Relaxed surfaces of Ge3Rh2O9 (C2/c)

Miller indices refer to the conventional cell with roughly a = 16.6 Å, b = 5.0 Å, c = 7.0 Å, beta = 106.6°. A slab's termination, or an adsorbate's site, needn't be the most stable one. Unless it was free, the lattice is the bulk crystal's, which may come from another functional.

A (001) slab with O added as an adsorbate (24 Ge, 73 O and 16 Rh atoms), relaxed in r2SCAN with the first 31 atoms held:
113
Lattice="4.964 0 0 0 16.4985 0 0 0 27.8368" pbc="T T F"
O 4.039 0.435 5.87
O 1.583 1.586 6.627
O 3.612 5.717 6.623
O 0.956 13.516 6.585
O 3.895 9.531 6.655
Rh 2.468 16.23 6.817
Rh 4.675 7.59 7.019
O 0.99 6.21 7.06
O 3.381 14.472 7.071
Ge 4.952 0.984 7.247
O 4.253 2.934 7.231
O 1.742 11.036 7.261
Ge 4.889 4.605 7.435
Ge 2.375 12.937 7.445
Ge 2.493 9.44 7.787
O 0.699 15.864 7.854
O 1.624 4.229 8.031
Ge 4.939 14.186 8.027
O 3.065 7.68 8.071
Rh 4.919 10.683 8.129
O 4.006 12.429 8.059
Rh 2.489 2.459 8.172
Ge 2.463 5.902 8.189
O 3.309 0.634 8.325
O 0.806 8.857 8.268
O 4.08 5.176 8.985
O 1.566 13.413 9
O 0.929 1.642 9.268
O 3.354 9.944 9.338
O 1.603 6.301 9.822
O 4.088 14.546 9.795
O 3.393 2.682 10.069
O 0.872 10.921 10.057
Rh 2.527 0.788 10.242
Rh 0.038 9.047 10.269
O 4.094 7.306 10.522
O 1.601 15.564 10.483
Ge 0.014 5.644 10.635
Ge 2.484 13.921 10.572
O 0.718 3.911 10.78
O 3.173 12.156 10.806
Ge 0.046 2.158 10.893
Ge 2.468 10.457 11.033
O 4.314 0.443 11.128
O 1.818 8.702 11.132
Ge 0.034 15.217 11.441
Ge 2.537 6.97 11.513
Rh 2.5 3.555 11.643
O 3.404 5.309 11.572
Rh 4.955 11.824 11.643
O 0.916 13.562 11.564
O 1.665 1.673 11.797
O 4.123 9.92 11.817
O 0.92 6.277 12.204
O 3.386 14.52 12.179
O 4.123 2.715 12.652
O 1.625 10.976 12.673
O 0.911 15.66 13.138
O 3.393 7.424 13.161
O 1.655 3.764 13.509
O 4.138 12.012 13.52
O 3.417 0.123 13.746
Rh 2.498 1.866 13.667
Rh 0.008 10.123 13.683
O 0.931 8.378 13.766
Ge 0.042 6.729 13.914
Ge 2.526 14.978 13.864
O 4.309 4.996 14.183
O 1.825 13.236 14.187
Ge 0.027 3.256 14.372
Ge 2.517 11.524 14.433
O 0.719 1.533 14.528
O 3.196 9.79 14.542
Ge 0.022 16.279 14.732
Ge 2.495 8.038 14.768
O 4.091 14.624 14.834
O 1.612 6.38 14.854
Rh 2.518 4.649 15.06
Rh 0.038 12.905 15.067
O 3.377 2.759 15.23
O 0.895 11.004 15.247
O 4.106 7.385 15.537
O 1.628 15.625 15.519
O 0.898 3.801 16.05
O 3.382 12.056 16.067
O 4.07 0.268 16.306
O 1.585 8.525 16.333
O 3.321 4.824 16.946
O 0.836 13.074 16.959
Rh 2.487 2.977 17.124
Rh 0.003 11.233 17.144
O 1.574 1.23 17.248
Ge 0.009 7.773 17.299
O 4.054 9.483 17.272
Ge 2.492 16.019 17.259
O 0.729 6.072 17.51
O 3.21 14.316 17.502
Ge 4.866 0.824 17.847
Ge 0.027 4.371 17.879
Ge 2.384 9.08 17.875
Ge 2.501 12.634 17.918
O 4.29 2.609 17.99
O 1.806 10.866 18.011
O 3.383 7.455 18.211
O 0.905 15.707 18.191
Rh 2.531 5.718 18.492
Rh 0.042 13.984 18.494
O 3.486 0.131 18.714
O 1.603 3.902 18.666
O 1.004 8.388 18.743
O 4.083 12.16 18.685
O 4.06 5.03 19.328
O 1.568 13.299 19.35

A (001) slab with O2H added as an adsorbate (24 Ge, 1 H, 74 O and 16 Rh atoms, net moment 0.3 μB), relaxed in r2SCAN with the first 31 atoms held:
115
Lattice="4.964 0 0 0 16.4985 0 0 0 27.8368" pbc="T T F"
O 4.039 0.435 5.87
O 1.583 1.586 6.627
O 3.612 5.717 6.623
O 0.956 13.516 6.585
O 3.895 9.531 6.655
Rh 2.468 16.23 6.817
Rh 4.675 7.59 7.019
O 0.99 6.21 7.06
O 3.381 14.472 7.071
Ge 4.952 0.984 7.247
O 4.253 2.934 7.231
O 1.742 11.036 7.261
Ge 4.889 4.605 7.435
Ge 2.375 12.937 7.445
Ge 2.493 9.44 7.787
O 0.699 15.864 7.854
O 1.624 4.229 8.031
Ge 4.939 14.186 8.027
O 3.065 7.68 8.071
Rh 4.919 10.683 8.129
O 4.006 12.429 8.059
Rh 2.489 2.459 8.172
Ge 2.463 5.902 8.189
O 3.309 0.634 8.325
O 0.806 8.857 8.268
O 4.08 5.176 8.985
O 1.566 13.413 9
O 0.929 1.642 9.268
O 3.354 9.944 9.338
O 1.603 6.301 9.822
O 4.088 14.546 9.795
O 3.398 2.681 10.063
O 0.872 10.919 10.062
Rh 2.53 0.784 10.243
Rh 0.037 9.05 10.273
O 4.096 7.309 10.53
O 1.599 15.562 10.485
Ge 0.011 5.642 10.625
Ge 2.485 13.923 10.572
O 0.716 3.913 10.777
O 3.172 12.156 10.812
Ge 0.051 2.149 10.869
Ge 2.465 10.461 11.042
O 4.316 0.443 11.13
O 1.815 8.701 11.148
Ge 0.035 15.215 11.449
Ge 2.54 6.974 11.51
Rh 2.497 3.553 11.629
O 3.404 5.311 11.57
Rh 4.954 11.824 11.649
O 0.916 13.561 11.568
O 1.667 1.677 11.796
O 4.118 9.918 11.824
O 0.922 6.281 12.207
O 3.387 14.525 12.181
O 4.123 2.712 12.631
O 1.617 10.974 12.685
O 0.912 15.666 13.143
O 3.386 7.409 13.189
O 1.652 3.771 13.487
O 4.139 12.008 13.524
Rh 2.499 1.868 13.665
Rh 4.963 10.126 13.697
O 3.421 0.131 13.752
O 0.911 8.375 13.813
Ge 0.052 6.717 13.887
Ge 2.525 14.985 13.875
O 4.324 4.996 14.162
O 1.833 13.245 14.189
Ge 0.021 3.241 14.278
O 0.722 1.544 14.519
Ge 2.523 11.538 14.457
O 3.175 9.773 14.556
Ge 0.023 16.281 14.749
Ge 2.47 8.032 14.792
O 4.092 14.634 14.84
O 1.593 6.376 14.893
Rh 2.557 4.647 15.04
Rh 0.044 12.915 15.071
O 3.405 2.783 15.222
O 0.902 11.004 15.253
O 1.626 15.646 15.526
O 4.066 7.357 15.581
O 0.917 3.805 15.996
O 3.402 12.068 16.059
O 4.074 0.294 16.319
O 1.543 8.467 16.431
O 3.363 4.842 16.953
O 0.835 13.083 16.981
Rh 2.505 3.003 17.141
Rh 0.011 11.252 17.14
O 1.564 1.266 17.244
O 4.055 9.491 17.201
Ge 4.855 7.779 17.262
Ge 2.487 16.036 17.288
O 3.206 14.346 17.487
Ge 0.086 4.324 17.564
O 0.595 6.097 17.705
Ge 4.883 0.811 17.869
Ge 2.406 9.129 17.887
O 4.274 2.681 18.033
O 1.819 10.859 18.014
Ge 2.494 12.693 18.006
O 0.915 15.736 18.231
O 3.349 7.569 18.387
Rh 0.023 13.99 18.502
O 3.473 0.195 18.73
O 1.529 3.912 18.656
Rh 2.447 5.749 18.676
O 4.087 12.15 18.691
O 0.897 8.544 18.789
O 1.578 13.295 19.404
H 1.032 7.995 19.624
O 1.932 6.09 20.488
O 1.357 7.166 20.884

A (001) slab with O2H added as an adsorbate (24 Ge, 1 H, 74 O and 16 Rh atoms, net moment 1 μB), relaxed in r2SCAN with the first 31 atoms held:
115
Lattice="4.964 0 0 0 16.4985 0 0 0 27.8368" pbc="T T F"
O 4.039 0.435 5.87
O 1.583 1.586 6.627
O 3.612 5.717 6.623
O 0.956 13.516 6.585
O 3.895 9.531 6.655
Rh 2.468 16.23 6.817
Rh 4.675 7.59 7.019
O 0.99 6.21 7.06
O 3.381 14.472 7.071
Ge 4.952 0.984 7.247
O 4.253 2.934 7.231
O 1.742 11.036 7.261
Ge 4.889 4.605 7.435
Ge 2.375 12.937 7.445
Ge 2.493 9.44 7.787
O 0.699 15.864 7.854
O 1.624 4.229 8.031
Ge 4.939 14.186 8.027
O 3.065 7.68 8.071
Rh 4.919 10.683 8.129
O 4.006 12.429 8.059
Rh 2.489 2.459 8.172
Ge 2.463 5.902 8.189
O 3.309 0.634 8.325
O 0.806 8.857 8.268
O 4.08 5.176 8.985
O 1.566 13.413 9
O 0.929 1.642 9.268
O 3.354 9.944 9.338
O 1.603 6.301 9.822
O 4.088 14.546 9.795
O 3.396 2.68 10.059
O 0.871 10.922 10.062
Rh 2.529 0.785 10.243
Rh 0.037 9.048 10.274
O 4.092 7.31 10.53
O 1.601 15.562 10.486
Ge 0.015 5.649 10.633
Ge 2.484 13.92 10.574
O 0.714 3.912 10.775
O 3.173 12.157 10.81
Ge 0.049 2.154 10.873
Ge 2.467 10.458 11.04
O 4.316 0.442 11.128
O 1.817 8.704 11.142
Ge 0.033 15.215 11.445
Ge 2.541 6.973 11.529
Rh 2.494 3.554 11.628
O 3.404 5.309 11.571
Rh 4.954 11.825 11.65
O 0.916 13.562 11.568
O 1.664 1.674 11.794
O 4.121 9.921 11.822
O 0.923 6.282 12.209
O 3.385 14.523 12.182
O 4.12 2.711 12.63
O 1.622 10.979 12.68
O 0.908 15.661 13.146
O 3.395 7.42 13.187
O 1.652 3.764 13.482
O 4.134 12.015 13.527
Rh 2.495 1.868 13.663
Rh 0.004 10.126 13.693
O 3.415 0.127 13.751
O 0.93 8.382 13.79
Ge 0.054 6.738 13.922
Ge 2.522 14.981 13.869
O 4.324 4.997 14.167
O 1.822 13.242 14.193
Ge 0.017 3.246 14.281
Ge 2.513 11.527 14.445
O 0.716 1.539 14.516
O 3.187 9.789 14.546
Ge 0.017 16.285 14.742
Ge 2.489 8.036 14.808
O 4.084 14.633 14.847
O 1.612 6.376 14.877
Rh 2.556 4.643 15.039
Rh 0.033 12.913 15.074
O 3.401 2.774 15.223
O 0.889 11.009 15.255
O 1.622 15.643 15.531
O 4.099 7.377 15.578
O 0.912 3.785 15.99
O 3.374 12.071 16.073
O 4.062 0.294 16.316
O 1.578 8.506 16.371
O 3.351 4.831 16.952
O 0.829 13.088 16.969
Rh 2.497 3.003 17.149
Rh 4.956 11.244 17.15
O 4.008 9.51 17.235
O 1.552 1.26 17.254
Ge 4.915 7.825 17.331
Ge 2.477 16.041 17.272
O 3.2 14.344 17.52
Ge 0.091 4.332 17.556
O 0.683 6.063 17.601
Ge 4.86 0.838 17.861
Ge 2.358 9.082 17.923
Ge 2.491 12.648 17.93
O 4.271 2.68 18.033
O 1.795 10.884 18.023
O 0.892 15.729 18.209
O 3.373 7.525 18.349
Rh 0.033 13.993 18.504
Rh 2.428 5.765 18.633
O 3.465 0.187 18.725
O 1.516 3.924 18.673
O 4.076 12.175 18.69
O 0.923 8.461 18.753
O 1.566 13.314 19.361
O 3.505 5.74 20.417
H 4.061 6.548 20.359
O 2.185 6.28 20.5

A (001) slab with O2H added as an adsorbate (24 Ge, 1 H, 74 O and 16 Rh atoms, net moment 1 μB), relaxed in r2SCAN with the first 31 atoms held:
115
Lattice="4.964 0 0 0 16.4985 0 0 0 27.8368" pbc="T T F"
O 4.039 0.435 5.87
O 1.583 1.586 6.627
O 3.612 5.717 6.623
O 0.956 13.516 6.585
O 3.895 9.531 6.655
Rh 2.468 16.23 6.817
Rh 4.675 7.59 7.019
O 0.99 6.21 7.06
O 3.381 14.472 7.071
Ge 4.952 0.984 7.247
O 4.253 2.934 7.231
O 1.742 11.036 7.261
Ge 4.889 4.605 7.435
Ge 2.375 12.937 7.445
Ge 2.493 9.44 7.787
O 0.699 15.864 7.854
O 1.624 4.229 8.031
Ge 4.939 14.186 8.027
O 3.065 7.68 8.071
Rh 4.919 10.683 8.129
O 4.006 12.429 8.059
Rh 2.489 2.459 8.172
Ge 2.463 5.902 8.189
O 3.309 0.634 8.325
O 0.806 8.857 8.268
O 4.08 5.176 8.985
O 1.566 13.413 9
O 0.929 1.642 9.268
O 3.354 9.944 9.338
O 1.603 6.301 9.822
O 4.088 14.546 9.795
O 3.393 2.681 10.07
O 0.871 10.921 10.057
Rh 2.527 0.787 10.245
Rh 0.038 9.047 10.269
O 4.094 7.306 10.521
O 1.6 15.563 10.484
Ge 0.012 5.642 10.632
Ge 2.484 13.922 10.573
O 0.717 3.911 10.781
O 3.173 12.157 10.806
Ge 0.047 2.155 10.889
Ge 2.468 10.458 11.034
O 4.314 0.442 11.131
O 1.818 8.702 11.133
Ge 0.034 15.216 11.445
Ge 2.539 6.97 11.51
Rh 2.498 3.554 11.644
O 3.404 5.309 11.572
Rh 4.955 11.825 11.643
O 0.916 13.562 11.565
O 1.664 1.673 11.799
O 4.122 9.92 11.816
O 0.92 6.275 12.201
O 3.386 14.521 12.18
O 4.122 2.714 12.652
O 1.624 10.976 12.673
O 0.911 15.659 13.143
O 3.396 7.422 13.161
O 1.653 3.764 13.512
O 4.139 12.012 13.521
Rh 2.497 1.866 13.672
Rh 0.008 10.124 13.682
O 3.417 0.123 13.752
O 0.927 8.377 13.768
Ge 0.047 6.722 13.902
Ge 2.525 14.978 13.869
O 4.308 4.994 14.184
O 1.827 13.235 14.188
Ge 0.02 3.25 14.355
Ge 2.519 11.524 14.436
O 0.717 1.532 14.53
O 3.193 9.786 14.535
Ge 0.021 16.277 14.74
O 1.613 6.379 14.846
Ge 2.491 8.037 14.763
O 4.09 14.623 14.84
Rh 2.524 4.646 15.066
Rh 0.04 12.904 15.07
O 3.381 2.762 15.236
O 0.897 11.001 15.246
O 4.101 7.379 15.538
O 1.627 15.624 15.525
O 0.888 3.791 16.047
O 3.386 12.052 16.068
O 4.067 0.269 16.314
O 1.593 8.51 16.34
O 3.318 4.839 16.984
O 0.841 13.068 16.964
Rh 2.48 2.978 17.139
Rh 0.009 11.226 17.141
O 4.052 9.483 17.239
O 1.565 1.231 17.252
Ge 4.955 7.786 17.253
Ge 2.487 16.015 17.27
O 0.715 6.059 17.463
O 3.209 14.314 17.51
Ge 0.039 4.349 17.783
Ge 4.862 0.82 17.857
Ge 2.393 9.055 17.89
Ge 2.503 12.624 17.927
O 4.273 2.621 18.007
O 1.81 10.843 18.016
O 0.901 15.703 18.201
O 3.41 7.478 18.284
Rh 2.432 5.732 18.499
Rh 0.043 13.973 18.497
O 3.479 0.139 18.722
O 1.566 3.891 18.67
O 0.981 8.363 18.731
O 4.087 12.146 18.685
O 4.102 5.009 19.403
O 1.572 13.284 19.355
H 4.802 6.786 19.724
O 0.034 5.909 20.114

A (001) slab (24 Ge, 72 O and 16 Rh atoms), relaxed in r2SCAN with the first 31 atoms held:
112
Lattice="4.964 0 0 0 16.4985 0 0 0 27.8368" pbc="T T F"
O 4.039 0.435 5.87
O 1.583 1.586 6.627
O 3.612 5.717 6.623
O 0.956 13.516 6.585
O 3.895 9.531 6.655
Rh 2.468 16.23 6.817
Rh 4.675 7.59 7.019
O 0.99 6.21 7.06
O 3.381 14.472 7.071
Ge 4.952 0.984 7.247
O 4.253 2.934 7.231
O 1.742 11.036 7.261
Ge 4.889 4.605 7.435
Ge 2.375 12.937 7.445
Ge 2.493 9.44 7.787
O 0.699 15.864 7.854
O 1.624 4.229 8.031
Ge 4.939 14.186 8.027
O 3.065 7.68 8.071
Rh 4.919 10.683 8.129
O 4.006 12.429 8.059
Rh 2.489 2.459 8.172
Ge 2.463 5.902 8.189
O 3.309 0.634 8.325
O 0.806 8.857 8.268
O 4.08 5.176 8.985
O 1.566 13.413 9
O 0.929 1.642 9.268
O 3.354 9.944 9.338
O 1.603 6.301 9.822
O 4.088 14.546 9.795
O 3.395 2.685 10.078
O 0.871 10.918 10.06
Rh 2.53 0.785 10.247
Rh 0.038 9.051 10.269
O 4.099 7.303 10.513
O 1.597 15.565 10.489
Ge 0.006 5.635 10.62
Ge 2.485 13.926 10.57
O 0.714 3.907 10.789
O 3.174 12.16 10.808
Ge 0.053 2.143 10.864
Ge 2.468 10.466 11.04
O 4.314 0.446 11.139
O 1.819 8.699 11.135
Ge 2.537 6.973 11.48
Ge 0.033 15.212 11.454
Rh 2.495 3.551 11.649
O 3.402 5.308 11.572
Rh 4.956 11.829 11.646
O 0.919 13.563 11.569
O 1.665 1.676 11.809
O 4.121 9.922 11.821
O 0.918 6.269 12.193
O 3.383 14.528 12.183
O 4.106 2.708 12.659
O 1.624 10.981 12.677
O 3.399 7.419 13.142
O 0.901 15.66 13.153
O 1.639 3.766 13.515
O 4.148 12.012 13.527
Rh 2.474 1.86 13.69
Rh 0.013 10.138 13.687
O 3.4 0.125 13.768
O 0.92 8.38 13.763
Ge 0.055 6.716 13.855
Ge 2.515 14.975 13.882
O 4.3 4.989 14.201
O 1.832 13.243 14.197
Ge 4.95 3.223 14.296
O 0.692 1.529 14.528
O 3.197 9.781 14.547
Ge 2.536 11.545 14.472
Ge 2.487 8.053 14.715
O 1.617 6.386 14.822
O 4.079 14.622 14.848
Ge 0.003 16.261 14.766
Rh 2.52 4.638 15.067
Rh 0.048 12.904 15.088
O 3.353 2.771 15.277
O 0.913 11.004 15.258
O 4.085 7.387 15.513
O 1.605 15.641 15.542
O 0.872 3.745 15.999
O 3.411 12.047 16.067
O 4.048 0.275 16.336
O 1.599 8.512 16.349
O 0.826 13.053 17.012
O 3.288 4.833 17.07
Ge 4.946 7.787 17.146
Rh 2.436 3.007 17.207
Rh 0.006 11.23 17.163
O 1.523 1.26 17.277
O 0.585 6.008 17.263
O 4.106 9.459 17.304
Ge 2.456 16.001 17.31
Ge 0.011 4.249 17.549
O 3.179 14.323 17.486
Ge 4.857 0.752 17.891
Ge 2.407 9.084 17.899
O 4.224 2.654 18.075
O 1.771 10.754 18.103
Ge 2.468 12.704 18.093
Rh 2.192 6.097 18.32
O 3.472 7.477 18.275
O 0.897 15.715 18.265
Rh 4.948 13.956 18.52
O 1.413 4.157 18.682
O 1.129 7.971 18.712
O 4.064 12.102 18.709
O 3.437 0.175 18.75
O 1.554 13.251 19.469
